Relaxed structures from a DFT study of these cases:
- RuO4 adsorbed on a full inhibitor layer of butylamine (bound by BuNH2 → C4H10N* + ½ H2; 5.6 per nm²) on bare TiN(100)
- the reaction RuO4 → RuO3* + O* at a full inhibitor layer of butylamine (bound by BuNH2 → C4H10N* + ½ H2; 5.6 per nm²) on bare TiN(100)
- RuO4 adsorbed on a full inhibitor layer of butylamine (bound by BuNH2 → C4H10N* + ½ H2; 5.6 per nm²), less one molecule per cell, on bare TiN(100)

They can include metastable forms and reference structures, such as a clean host or a free molecule. Learned potentials proposed many of the starting structures, and made any amorphous part.

A slab (C40H100N90O4RuTi80), relaxed in r2SCAN+rVV10 with the first 80 atoms held:
315
Lattice="13.3585 0 0 0 13.3585 0 0 0 27.5" pbc="T T F"
N 0 0 6
N 6.679 0 6
Ti 4.676 0.668 6
Ti 11.355 0.668 6
N 2.672 1.336 6
N 9.351 1.336 6
Ti 0.668 2.004 6
Ti 7.347 2.004 6
N 5.343 2.672 6
N 12.023 2.672 6
Ti 3.34 3.34 6
Ti 10.019 3.34 6
N 1.336 4.008 6
N 8.015 4.008 6
Ti 6.011 4.676 6
Ti 12.691 4.676 6
N 4.008 5.343 6
N 10.687 5.343 6
Ti 2.004 6.011 6
Ti 8.683 6.011 6
N 0 6.679 6
N 6.679 6.679 6
Ti 4.676 7.347 6
Ti 11.355 7.347 6
N 2.672 8.015 6
N 9.351 8.015 6
Ti 0.668 8.683 6
Ti 7.347 8.683 6
N 5.343 9.351 6
N 12.023 9.351 6
Ti 3.34 10.019 6
Ti 10.019 10.019 6
N 1.336 10.687 6
N 8.015 10.687 6
Ti 6.011 11.355 6
Ti 12.691 11.355 6
N 4.008 12.023 6
N 10.687 12.023 6
Ti 2.004 12.691 6
Ti 8.683 12.691 6
Ti 0 0 8.112
Ti 6.679 0 8.112
N 4.676 0.668 8.112
N 11.355 0.668 8.112
Ti 2.672 1.336 8.112
Ti 9.351 1.336 8.112
N 0.668 2.004 8.112
N 7.347 2.004 8.112
Ti 5.343 2.672 8.112
Ti 12.023 2.672 8.112
N 3.34 3.34 8.112
N 10.019 3.34 8.112
Ti 1.336 4.008 8.112
Ti 8.015 4.008 8.112
N 6.011 4.676 8.112
N 12.691 4.676 8.112
Ti 4.008 5.343 8.112
Ti 10.687 5.343 8.112
N 2.004 6.011 8.112
N 8.683 6.011 8.112
Ti 0 6.679 8.112
Ti 6.679 6.679 8.112
N 4.676 7.347 8.112
N 11.355 7.347 8.112
Ti 2.672 8.015 8.112
Ti 9.351 8.015 8.112
N 0.668 8.683 8.112
N 7.347 8.683 8.112
Ti 5.343 9.351 8.112
Ti 12.023 9.351 8.112
N 3.34 10.019 8.112
N 10.019 10.019 8.112
Ti 1.336 10.687 8.112
Ti 8.015 10.687 8.112
N 6.011 11.355 8.112
N 12.691 11.355 8.112
Ti 4.008 12.023 8.112
Ti 10.687 12.023 8.112
N 2.004 12.691 8.112
N 8.683 12.691 8.112
N 0.002 0.004 10.245
Ti 4.664 0.681 10.223
Ti 11.361 0.653 10.234
N 9.351 1.323 10.235
N 2.667 1.351 10.248
Ti 0.674 2.04 10.224
Ti 7.344 1.991 10.227
N 5.337 2.676 10.231
N 12.017 2.663 10.248
Ti 10.001 3.313 10.214
Ti 3.32 3.364 10.227
N 8.015 3.996 10.239
Ti 6.031 4.668 10.219
Ti 12.702 4.669 10.215
N 4.011 5.349 10.245
N 10.677 5.333 10.219
Ti 8.669 5.998 10.203
N 6.67 6.685 10.237
Ti 4.656 7.344 10.226
Ti 11.395 7.378 10.242
Ti 7.332 8.699 10.221
N 12.034 9.34 10.214
N 5.345 9.351 10.245
Ti 3.333 9.978 10.233
N 8.029 10.684 10.244
Ti 6.005 11.371 10.219
N 4 12.021 10.233
N 10.693 12.019 10.244
Ti 1.998 12.7 10.238
Ti 8.688 12.684 10.229
N 6.677 13.356 10.245
N 1.337 4.027 10.282
Ti 1.996 6.045 10.259
N 0.006 6.679 10.266
N 2.661 8.018 10.252
N 9.348 8.017 10.254
Ti 10.088 10.018 10.271
N 1.332 10.684 10.263
Ti 12.672 11.299 10.288
Ti 0.636 8.687 10.41
Ti 0.012 0.032 12.224
Ti 9.34 1.319 12.218
Ti 5.35 2.658 12.212
N 12.61 4.651 12.221
Ti 10.631 5.304 12.179
Ti 6.693 6.68 12.216
N 11.289 7.188 12.212
Ti 8.01 10.704 12.223
Ti 4.011 12.046 12.205
N 4.655 0.681 12.337
N 11.344 0.652 12.304
N 7.334 1.973 12.323
N 3.349 3.379 12.313
N 6.062 4.663 12.276
N 2.044 6.038 12.272
N 8.678 6.01 12.327
N 4.701 7.325 12.333
N 7.362 8.69 12.345
N 3.366 10.041 12.273
N 10.031 10.033 12.314
N 6.012 11.369 12.306
N 12.749 11.466 12.293
N 2.017 12.731 12.301
N 8.693 12.686 12.318
N 0.66 2.032 12.39
N 9.984 3.309 12.366
Ti 1.341 4.021 12.417
Ti 9.317 8.009 12.379
N 0.643 8.704 12.416
Ti 1.323 10.717 12.442
Ti 2.679 1.359 12.585
Ti 12.006 2.651 12.577
Ti 7.986 4.003 12.612
Ti 4.058 5.313 12.567
Ti 2.75 8 12.609
Ti 5.369 9.39 12.573
Ti 6.67 13.348 12.587
Ti 10.702 12.021 12.651
Ti 0.017 6.479 12.805
Ti 11.864 8.894 13.334
N 0.676 4.944 14.209
O 12.757 7.357 14.284
O 2.662 8.136 14.343
N 9.963 8.331 14.296
N 2.66 1.504 14.495
N 11.936 2.669 14.505
N 7.833 4.026 14.527
H 13.154 4.502 14.472
N 4.267 5.112 14.454
N 5.342 9.409 14.48
N 1.681 10.809 14.521
N 10.773 12.052 14.531
N 6.636 13.177 14.486
Ru 0.791 9.006 14.561
H 9.657 9.221 14.685
H 11.306 11.175 14.699
H 1.754 1.804 14.839
H 10.989 2.828 14.835
O 12.322 9.853 14.76
H 2.662 10.686 14.771
H 6.878 4.079 14.878
H 3.799 4.303 14.852
H 4.491 8.986 14.858
H 0.088 12.089 14.868
H 5.991 12.484 14.857
H 8.224 1.006 15.073
H 8.854 6.712 15.062
H 7.139 10.267 15.103
H 1.694 12.815 15.06
H 2.112 6.107 15.191
H 5.81 6.314 15.218
H 10.609 6.572 15.231
H 9.704 4.468 15.337
C 9.768 7.278 15.297
C 1.092 11.922 15.274
H 4.471 2.056 15.42
C 1.41 5.306 15.424
C 7.576 0.228 15.499
C 4.788 5.988 15.486
H 4.182 6.904 15.536
C 6.352 9.6 15.493
H 4.03 0.379 15.632
H 13.134 1.293 15.577
C 3.605 1.395 15.589
C 12.799 2.343 15.625
H 0.355 2.949 15.582
C 8.793 3.916 15.608
H 10.213 0.326 15.716
H 6.859 8.647 15.732
C 10.896 12.829 15.742
H 9.107 2.867 15.757
H 2.013 4.443 15.752
H 8.234 12.747 15.769
H 11.906 13.257 15.806
H 0.008 6.65 16.324
O 0.914 8.764 16.298
H 6.425 1.72 16.535
H 5.282 11.136 16.549
C 0.541 5.741 16.594
C 9.668 7.826 16.716
H 9.097 8.764 16.687
C 6.911 0.765 16.762
H 2.52 2.744 16.845
H 5.462 4.455 16.844
H 13.153 4.971 16.82
H 7.841 5.443 16.764
H 11.608 8.77 16.837
C 5.783 10.187 16.78
C 0.989 11.712 16.778
C 2.942 1.734 16.918
H 11.701 3.614 16.93
C 8.266 4.448 16.935
C 4.802 5.33 16.856
C 12.113 2.6 16.956
H 0.28 10.906 16.987
H 11.305 11.108 16.957
C 10.681 12.007 17.015
H 6.11 0.074 17.053
H 2.09 1.058 17.058
H 11.255 1.926 17.052
H 3.796 4.951 17.064
H 4.995 9.518 17.149
H 2.677 10.432 17.053
H 9.642 11.656 17.057
H 3.06 12.152 17.195
H 0.578 12.636 17.208
H 7.436 3.811 17.263
H 9.069 7.14 17.324
H 11.567 7.124 17.408
C 11 8.06 17.408
C 2.314 11.386 17.448
H 2.206 6.687 17.539
H 7.605 11.076 17.487
H 8.715 1.565 17.601
H 10.155 5.132 17.698
C 1.392 6.013 17.829
H 6.237 6.622 17.816
C 7.887 0.92 17.918
H 4.575 7.172 17.928
C 6.825 10.405 17.867
H 4.708 2.326 17.983
H 0.521 3.134 18.045
C 9.315 4.513 18.036
C 5.207 6.278 17.975
C 3.848 1.666 18.136
H 7.324 9.456 18.092
H 8.329 13.301 18.133
H 4.252 0.653 18.237
H 0.081 1.448 18.2
C 13.024 2.461 18.165
H 9.726 3.513 18.207
H 1.857 5.078 18.173
H 12.087 13.062 18.24
H 10.484 0.392 18.254
C 11.025 12.802 18.27
H 0.26 7.64 18.647
C 10.792 8.533 18.839
H 10.148 9.415 18.865
H 5.692 11.914 18.936
H 6.822 2.461 19.021
C 0.608 6.655 18.962
C 2.167 11.279 18.958
C 6.226 10.982 19.142
C 7.266 1.477 19.191
H 8.339 6.057 19.214
H 13.092 6.056 19.235
H 1.459 10.486 19.212
C 8.771 5.062 19.348
C 5.074 5.631 19.347
H 11.734 8.793 19.324
C 3.13 2.058 19.42
H 2.739 3.077 19.354
H 5.643 4.699 19.399
H 10.31 7.758 19.441
H 3.117 11.05 19.446
H 1.789 12.213 19.385
C 12.317 2.774 19.476
H 11.934 3.798 19.475
H 6.476 0.822 19.563
H 2.286 1.393 19.617
H 11.469 2.103 19.64
H 4.029 5.39 19.556
H 5.509 10.286 19.583
H 9.675 11.777 19.627
C 10.724 12.083 19.576
H 11.334 11.186 19.684
H 7.989 4.416 19.75
H 1.221 6.777 19.858
H 6.992 11.193 19.891
H 8.014 1.582 19.98
H 9.558 5.14 20.1
H 5.433 6.285 20.144
H 3.801 2.014 20.281
H 12.993 2.673 20.328
H 10.924 12.729 20.434

A slab (C40H100N90O4RuTi80), relaxed in r2SCAN+rVV10 with the first 80 atoms held:
315
Lattice="13.3585 0 0 0 13.3585 0 0 0 27.5" pbc="T T F"
N 0 0 6
N 6.679 0 6
Ti 4.676 0.668 6
Ti 11.355 0.668 6
N 2.672 1.336 6
N 9.351 1.336 6
Ti 0.668 2.004 6
Ti 7.347 2.004 6
N 5.343 2.672 6
N 12.023 2.672 6
Ti 3.34 3.34 6
Ti 10.019 3.34 6
N 1.336 4.008 6
N 8.015 4.008 6
Ti 6.011 4.676 6
Ti 12.691 4.676 6
N 4.008 5.343 6
N 10.687 5.343 6
Ti 2.004 6.011 6
Ti 8.683 6.011 6
N 0 6.679 6
N 6.679 6.679 6
Ti 4.676 7.347 6
Ti 11.355 7.347 6
N 2.672 8.015 6
N 9.351 8.015 6
Ti 0.668 8.683 6
Ti 7.347 8.683 6
N 5.343 9.351 6
N 12.023 9.351 6
Ti 3.34 10.019 6
Ti 10.019 10.019 6
N 1.336 10.687 6
N 8.015 10.687 6
Ti 6.011 11.355 6
Ti 12.691 11.355 6
N 4.008 12.023 6
N 10.687 12.023 6
Ti 2.004 12.691 6
Ti 8.683 12.691 6
Ti 0 0 8.112
Ti 6.679 0 8.112
N 4.676 0.668 8.112
N 11.355 0.668 8.112
Ti 2.672 1.336 8.112
Ti 9.351 1.336 8.112
N 0.668 2.004 8.112
N 7.347 2.004 8.112
Ti 5.343 2.672 8.112
Ti 12.023 2.672 8.112
N 3.34 3.34 8.112
N 10.019 3.34 8.112
Ti 1.336 4.008 8.112
Ti 8.015 4.008 8.112
N 6.011 4.676 8.112
N 12.691 4.676 8.112
Ti 4.008 5.343 8.112
Ti 10.687 5.343 8.112
N 2.004 6.011 8.112
N 8.683 6.011 8.112
Ti 0 6.679 8.112
Ti 6.679 6.679 8.112
N 4.676 7.347 8.112
N 11.355 7.347 8.112
Ti 2.672 8.015 8.112
Ti 9.351 8.015 8.112
N 0.668 8.683 8.112
N 7.347 8.683 8.112
Ti 5.343 9.351 8.112
Ti 12.023 9.351 8.112
N 3.34 10.019 8.112
N 10.019 10.019 8.112
Ti 1.336 10.687 8.112
Ti 8.015 10.687 8.112
N 6.011 11.355 8.112
N 12.691 11.355 8.112
Ti 4.008 12.023 8.112
Ti 10.687 12.023 8.112
N 2.004 12.691 8.112
N 8.683 12.691 8.112
Ti 4.674 0.673 10.227
Ti 11.357 0.668 10.223
N 2.672 1.336 10.245
N 9.349 1.33 10.232
Ti 0.674 2.009 10.228
Ti 7.345 1.996 10.221
N 5.342 2.674 10.234
N 12.023 2.672 10.242
Ti 3.338 3.339 10.23
Ti 10.012 3.331 10.224
N 1.338 4.013 10.235
N 8.01 4.005 10.244
Ti 6.002 4.683 10.227
Ti 12.693 4.673 10.227
N 10.691 5.347 10.242
Ti 2.009 6.017 10.242
Ti 8.69 6.012 10.224
N 6.681 6.679 10.237
Ti 4.681 7.359 10.235
N 2.664 8.02 10.246
Ti 7.344 8.684 10.224
N 5.342 9.353 10.243
Ti 3.337 10.02 10.235
Ti 10.044 10.005 10.247
N 1.334 10.688 10.244
N 8.022 10.682 10.246
Ti 12.68 11.324 10.247
Ti 6.003 11.352 10.223
N 4.004 12.026 10.232
Ti 2 12.693 10.227
Ti 8.675 12.684 10.225
N 6.675 13.355 10.24
N 13.355 13.352 10.238
N 4.007 5.349 10.253
N 0.004 6.681 10.252
Ti 11.371 7.369 10.251
N 9.356 8.013 10.254
Ti 0.64 8.696 10.256
N 12.018 9.35 10.284
N 10.685 12.019 10.254
Ti 0.003 0.009 12.219
Ti 9.341 1.332 12.214
Ti 5.34 2.671 12.216
Ti 1.343 3.996 12.223
Ti 10.686 5.323 12.226
Ti 6.676 6.686 12.219
Ti 2.689 8.03 12.233
Ti 8.016 10.68 12.225
Ti 4.003 12.032 12.213
N 4.674 0.677 12.346
N 11.362 0.691 12.288
N 0.674 2.002 12.332
N 7.342 1.984 12.277
N 3.341 3.327 12.306
N 10.004 3.328 12.332
N 12.698 4.669 12.292
N 8.681 5.988 12.287
N 11.365 7.306 12.34
N 4.691 7.375 12.34
N 0.683 8.689 12.302
N 7.345 8.681 12.302
N 3.345 10.032 12.327
N 6.005 11.356 12.296
N 12.704 11.376 12.319
N 2.005 12.692 12.298
N 8.664 12.686 12.327
N 5.999 4.685 12.355
N 2.012 6.012 12.362
N 9.981 10.025 12.356
Ti 7.996 3.981 12.549
Ti 2.672 1.338 12.604
Ti 12.019 2.697 12.574
Ti 4.019 5.34 12.606
Ti 0.012 6.673 12.611
Ti 9.324 7.967 12.597
Ti 5.362 9.359 12.627
Ti 12.004 9.357 12.557
Ti 1.34 10.702 12.61
Ti 10.686 12.073 12.594
Ti 6.676 13.35 12.591
O 11.91 9.408 14.41
N 2.607 1.233 14.512
N 12.074 2.864 14.474
N 7.904 3.814 14.452
N 3.973 5.29 14.513
N 0.091 6.766 14.508
N 9.241 7.66 14.457
N 5.538 9.545 14.512
N 1.387 10.674 14.498
N 10.844 12.373 14.453
N 6.678 13.339 14.498
H 12.311 0.476 14.677
H 9.317 5.605 14.755
H 5.385 10.513 14.795
H 6.113 0.702 14.937
H 1.713 0.894 14.864
H 0.355 4.086 14.855
H 7.286 4.466 14.922
H 3.025 5.393 14.86
H 12.564 7.044 14.928
H 0.512 10.354 14.914
H 8.773 1.99 14.986
H 11.287 2.485 14.993
H 2.038 7.377 15.026
H 9.039 8.499 15.009
H 10.175 11.859 15.034
H 3.273 11.354 15.062
H 7.654 11.608 15.158
C 11.882 12.993 15.248
H 4.456 1.806 15.256
C 9.555 6.527 15.301
C 8.59 2.99 15.418
C 13.104 3.329 15.377
H 5.828 5.506 15.433
H 6.153 7.75 15.373
H 12.697 12.281 15.438
H 10.632 6.507 15.523
C 1.163 6.876 15.478
C 2.429 10.79 15.492
C 7.472 12.64 15.489
C 3.588 1.208 15.571
H 0.436 2.514 15.641
H 5.109 3.912 15.64
C 4.871 4.989 15.603
C 6.158 8.822 15.605
H 8.47 13.095 15.585
H 3.964 0.185 15.743
H 9.581 3.414 15.656
H 7.213 9.116 15.712
H 2.837 9.797 15.739
H 1.509 5.87 15.77
O 9.538 10.21 15.884
Ru 11.176 9.616 16.087
H 10.743 1.035 16.438
H 12.091 4.916 16.415
H 6.859 2.338 16.515
H 7.777 6.223 16.502
H 0.487 8.648 16.465
H 1.731 12.521 16.548
C 11.37 0.148 16.591
C 8.812 6.567 16.638
C 7.8 2.865 16.713
C 12.537 3.944 16.653
C 0.733 7.615 16.732
H 2.849 2.832 16.768
C 1.938 11.466 16.763
H 5.806 12.195 16.768
C 3.056 1.762 16.886
H 8.748 7.614 16.947
H 4.42 8.723 16.856
C 5.448 9.091 16.924
C 6.808 12.633 16.856
H 11.715 3.308 17.008
H 7.515 3.878 17.017
C 4.322 5.423 16.955
H 4.208 6.512 16.959
O 11.162 8.129 16.964
H 5.367 10.177 17.047
O 12.231 10.677 16.955
H 0.973 11.024 17.03
H 10.72 12.735 17.019
H 2.09 1.288 17.101
H 3.313 5.009 17.071
H 13.151 7.177 17.078
H 6.647 0.313 17.17
H 13.17 1.183 17.161
H 1.058 4.663 17.419
C 12.486 0.438 17.583
H 9.434 4.718 17.58
H 2.652 8.109 17.578
H 8.681 1.142 17.679
H 10.559 6.048 17.735
H 7.621 10.832 17.691
H 3.847 11.803 17.714
H 13.062 12.878 17.715
H 4.973 1.958 17.829
C 0.197 4.088 17.777
C 9.499 5.794 17.757
C 8.55 2.212 17.865
H 9.561 2.631 17.911
C 1.717 7.633 17.89
C 7.605 11.899 17.924
H 8.654 12.213 17.881
H 0.585 3.098 18.04
H 6.198 5.339 17.999
C 2.878 11.349 17.952
C 3.993 1.529 18.062
H 5.249 3.885 18.124
C 5.175 4.975 18.132
H 6.173 7.421 18.067
H 3.083 10.293 18.148
H 4.164 0.456 18.186
H 1.977 6.611 18.183
C 6.129 8.509 18.152
H 7.171 8.844 18.19
H 12.619 5.762 18.793
H 0.796 9.374 18.788
C 11.98 0.912 18.938
H 11.43 1.852 18.858
C 12.977 4.755 19.017
H 2.017 13.031 19.01
C 8.948 6.14 19.134
C 1.131 8.378 19.083
H 6.842 2.036 19.198
C 7.858 2.44 19.202
H 3.226 3.18 19.23
H 7.876 5.939 19.213
C 2.291 11.992 19.201
H 9.1 7.202 19.342
H 5.968 11.995 19.347
C 7.051 12.149 19.32
H 11.307 0.17 19.376
C 3.457 2.122 19.355
H 7.786 3.508 19.42
H 12.129 4.185 19.406
H 4.369 8.594 19.423
C 5.416 8.91 19.437
C 4.641 5.446 19.477
H 0.258 7.853 19.476
H 1.383 11.472 19.513
H 12.803 1.07 19.639
H 3.596 5.158 19.612
H 4.687 6.529 19.561
H 5.421 9.992 19.561
H 7.236 13.177 19.633
H 2.534 1.624 19.662
H 0.361 4.833 19.814
H 9.451 5.57 19.919
H 1.855 8.484 19.895
H 8.402 1.965 20.021
H 2.994 11.978 20.037
H 7.501 11.486 20.061
H 4.173 2.029 20.174
H 5.212 5.019 20.303
H 5.889 8.469 20.317

A slab (C40H100N90O4RuTi80), relaxed in r2SCAN+rVV10 with the first 80 atoms held:
315
Lattice="13.3585 0 0 0 13.3585 0 0 0 27.5" pbc="T T F"
N 0 0 6
N 6.679 0 6
Ti 4.676 0.668 6
Ti 11.355 0.668 6
N 2.672 1.336 6
N 9.351 1.336 6
Ti 0.668 2.004 6
Ti 7.347 2.004 6
N 5.343 2.672 6
N 12.023 2.672 6
Ti 3.34 3.34 6
Ti 10.019 3.34 6
N 1.336 4.008 6
N 8.015 4.008 6
Ti 6.011 4.676 6
Ti 12.691 4.676 6
N 4.008 5.343 6
N 10.687 5.343 6
Ti 2.004 6.011 6
Ti 8.683 6.011 6
N 0 6.679 6
N 6.679 6.679 6
Ti 4.676 7.347 6
Ti 11.355 7.347 6
N 2.672 8.015 6
N 9.351 8.015 6
Ti 0.668 8.683 6
Ti 7.347 8.683 6
N 5.343 9.351 6
N 12.023 9.351 6
Ti 3.34 10.019 6
Ti 10.019 10.019 6
N 1.336 10.687 6
N 8.015 10.687 6
Ti 6.011 11.355 6
Ti 12.691 11.355 6
N 4.008 12.023 6
N 10.687 12.023 6
Ti 2.004 12.691 6
Ti 8.683 12.691 6
Ti 0 0 8.112
Ti 6.679 0 8.112
N 4.676 0.668 8.112
N 11.355 0.668 8.112
Ti 2.672 1.336 8.112
Ti 9.351 1.336 8.112
N 0.668 2.004 8.112
N 7.347 2.004 8.112
Ti 5.343 2.672 8.112
Ti 12.023 2.672 8.112
N 3.34 3.34 8.112
N 10.019 3.34 8.112
Ti 1.336 4.008 8.112
Ti 8.015 4.008 8.112
N 6.011 4.676 8.112
N 12.691 4.676 8.112
Ti 4.008 5.343 8.112
Ti 10.687 5.343 8.112
N 2.004 6.011 8.112
N 8.683 6.011 8.112
Ti 0 6.679 8.112
Ti 6.679 6.679 8.112
N 4.676 7.347 8.112
N 11.355 7.347 8.112
Ti 2.672 8.015 8.112
Ti 9.351 8.015 8.112
N 0.668 8.683 8.112
N 7.347 8.683 8.112
Ti 5.343 9.351 8.112
Ti 12.023 9.351 8.112
N 3.34 10.019 8.112
N 10.019 10.019 8.112
Ti 1.336 10.687 8.112
Ti 8.015 10.687 8.112
N 6.011 11.355 8.112
N 12.691 11.355 8.112
Ti 4.008 12.023 8.112
Ti 10.687 12.023 8.112
N 2.004 12.691 8.112
N 8.683 12.691 8.112
N -0.001 -0.001 10.237
N 6.675 0.001 10.249
Ti 4.671 0.674 10.233
Ti 11.354 0.656 10.235
N 2.671 1.337 10.247
N 9.35 1.331 10.237
Ti 0.671 2.003 10.235
Ti 7.346 2.005 10.232
N 5.344 2.675 10.239
N 12.024 2.666 10.248
Ti 3.341 3.342 10.228
Ti 10.018 3.331 10.229
N 1.337 4.01 10.236
Ti 6.003 4.684 10.232
Ti 12.694 4.674 10.229
N 10.686 5.339 10.235
N 4.008 5.352 10.249
Ti 2.009 6.016 10.234
Ti 8.684 6.009 10.235
N 0.003 6.678 10.244
N 6.681 6.681 10.24
Ti 11.353 7.342 10.234
Ti 4.681 7.363 10.233
N 2.672 8.019 10.24
N 9.353 8.013 10.249
Ti 0.667 8.685 10.234
Ti 7.351 8.682 10.23
N 12.02 9.348 10.24
N 5.342 9.356 10.246
Ti 3.332 10.027 10.234
Ti 10.02 10.019 10.24
N 1.335 10.687 10.239
N 8.015 10.685 10.241
Ti 12.693 11.349 10.237
Ti 6.007 11.352 10.23
N 4.006 12.027 10.238
N 10.685 12.017 10.248
Ti 2.001 12.69 10.231
Ti 8.675 12.686 10.232
N 8.012 4.008 10.252
Ti 9.346 1.324 12.22
Ti 5.337 2.681 12.22
Ti 1.344 4.008 12.222
Ti 10.688 5.33 12.221
Ti 6.681 6.691 12.223
Ti 2.675 8.031 12.225
Ti 12.021 9.343 12.231
Ti 8.013 10.682 12.224
Ti 3.996 12.03 12.22
Ti 0.005 13.352 12.226
N 11.351 0.659 12.319
N 0.672 2.004 12.347
N 7.345 2.007 12.325
N 3.346 3.34 12.291
N 10.023 3.322 12.314
N 5.991 4.69 12.349
N 12.697 4.672 12.293
N 8.682 6.004 12.338
N 11.365 7.329 12.321
N 4.69 7.38 12.33
N 0.669 8.68 12.297
N 7.355 8.679 12.31
N 3.324 10.033 12.34
N 12.705 11.344 12.321
N 6.006 11.356 12.317
N 2.004 12.681 12.302
N 8.67 12.683 12.322
N 4.662 0.681 12.36
N 2.007 6.021 12.353
N 10.013 10.023 12.363
Ti 2.673 1.341 12.604
Ti 12.022 2.693 12.581
Ti 8.009 3.994 12.59
Ti 4.013 5.344 12.6
Ti 0.002 6.684 12.598
Ti 9.35 8.001 12.631
Ti 5.35 9.354 12.621
Ti 1.327 10.689 12.637
Ti 10.687 12.034 12.634
Ti 6.678 13.347 12.61
N 2.566 1.327 14.508
N 12.017 2.808 14.488
N 8.059 3.934 14.497
N 3.905 5.319 14.499
N 13.318 6.702 14.5
N 9.416 7.911 14.517
N 5.488 9.473 14.511
N 1.248 10.629 14.529
N 10.829 12.15 14.515
N 6.717 13.325 14.512
H 12.234 0.31 14.748
H 1.611 1.419 14.843
H 2.997 5.628 14.83
H 5.422 10.432 14.85
H 6.279 0.784 14.932
H 11.151 2.513 14.93
H 10.018 5.944 14.903
H 12.389 6.576 14.892
H 0.321 10.465 14.923
H 8.524 1.961 14.985
H 0.464 3.692 15.038
H 7.918 4.829 14.958
H 9.272 8.784 15.034
H 10.298 11.478 15.075
H 1.822 7.337 15.188
H 3.179 11.017 15.213
H 7.474 11.495 15.197
H 5.832 7.569 15.282
C 11.796 12.851 15.34
H 4.441 1.491 15.401
C 9.869 6.896 15.441
C 8.517 2.956 15.457
C 13.018 3.09 15.489
H 5.737 5.114 15.491
C 7.365 12.534 15.542
C 3.458 1.045 15.61
H 4.711 3.699 15.581
C 4.69 4.803 15.6
C 0.94 6.791 15.558
C 5.998 8.618 15.566
C 2.244 10.571 15.58
H 12.611 12.174 15.616
H 7.084 8.751 15.674
H 8.392 12.89 15.722
H 3.64 13.319 15.71
H 0.134 2.157 15.837
H 9.555 3.176 15.756
H 1.293 5.783 15.84
H 2.495 9.525 15.817
H 10.845 7.185 15.864
H 7.958 6.313 16.294
H 10.727 1.039 16.425
H 12.136 4.813 16.431
H 6.687 2.495 16.515
H 0.119 8.505 16.55
O 9.325 10.043 16.533
C 11.203 0.071 16.628
C 8.939 6.678 16.631
H 1.644 12.338 16.641
C 7.675 2.922 16.73
C 12.464 3.807 16.715
O 12.09 10.226 16.7
H 5.577 12.172 16.681
C 0.404 7.48 16.803
C 1.775 11.269 16.849
C 6.583 12.581 16.849
C 2.93 1.586 16.93
H 2.817 2.675 16.85
C 4.138 5.269 16.939
H 4.279 8.612 16.858
C 5.33 8.915 16.903
H 11.562 3.276 17.045
H 7.489 3.958 17.035
H 3.089 4.952 17.008
H 4.123 6.365 16.954
H 5.321 10.002 17.044
H 10.399 12.775 16.978
H 6.428 0.278 17.106
H 1.921 1.186 17.092
H 12.835 6.981 17.111
H 8.754 7.655 17.083
H 0.781 10.885 17.099
H 9.553 4.722 17.314
H 13.098 0.772 17.379
H 8.484 1.13 17.624
H 1.005 4.376 17.552
Ru 10.668 9.939 17.64
C 12.236 0.198 17.741
C 9.544 5.753 17.679
H 2.32 7.947 17.656
H 10.589 6.039 17.821
H 7.32 10.81 17.818
H 3.685 11.487 17.821
C 8.349 2.186 17.879
C 0.089 3.869 17.877
H 4.81 1.614 17.96
H 9.36 2.59 18.006
H 6.034 7.189 17.981
C 1.377 7.486 17.974
C 2.694 11.076 18.044
C 7.251 11.881 18.023
H 12.612 12.555 17.969
C 3.798 1.233 18.127
H 0.389 2.85 18.144
H 4.911 3.647 18.108
C 4.891 4.739 18.147
H 5.937 5.055 18.09
C 6.012 8.276 18.103
H 7.06 8.594 18.134
H 8.287 12.221 18.117
H 3.901 0.147 18.191
H 2.849 10.007 18.217
H 1.628 6.459 18.259
O 10.773 8.374 18.331
H 11.348 1.856 18.833
H 7.773 5.614 18.94
H 12.6 5.6 18.883
H 0.521 9.246 18.891
O 10.485 11.12 18.867
C 11.685 0.832 19.01
C 8.839 5.841 19.024
H 6.575 1.941 19.111
C 12.88 4.568 19.104
H 1.871 12.762 19.123
C 7.596 2.32 19.195
C 0.813 8.232 19.174
C 2.128 11.718 19.303
H 5.468 11.829 19.266
C 6.517 12.127 19.335
H 10.837 0.254 19.383
C 3.249 1.779 19.435
H 3.171 2.865 19.405
H 8.934 6.851 19.427
H 4.271 8.38 19.399
C 5.331 8.647 19.413
H 7.53 3.366 19.5
H 11.984 4.056 19.465
H 3.231 4.95 19.529
C 4.292 5.206 19.465
H 2.248 1.39 19.636
H 4.367 6.287 19.568
H 13.275 7.741 19.556
H 5.391 9.721 19.589
H 1.214 11.212 19.621
H 6.535 13.184 19.602
H 9.271 5.147 19.748
H 12.44 0.864 19.798
H 0.245 4.588 19.921
H 8.092 1.766 19.994
H 1.539 8.301 19.988
H 2.837 11.684 20.134
H 6.973 11.568 20.154
H 3.884 1.511 20.282
H 4.797 4.75 20.319
H 5.794 8.143 20.265
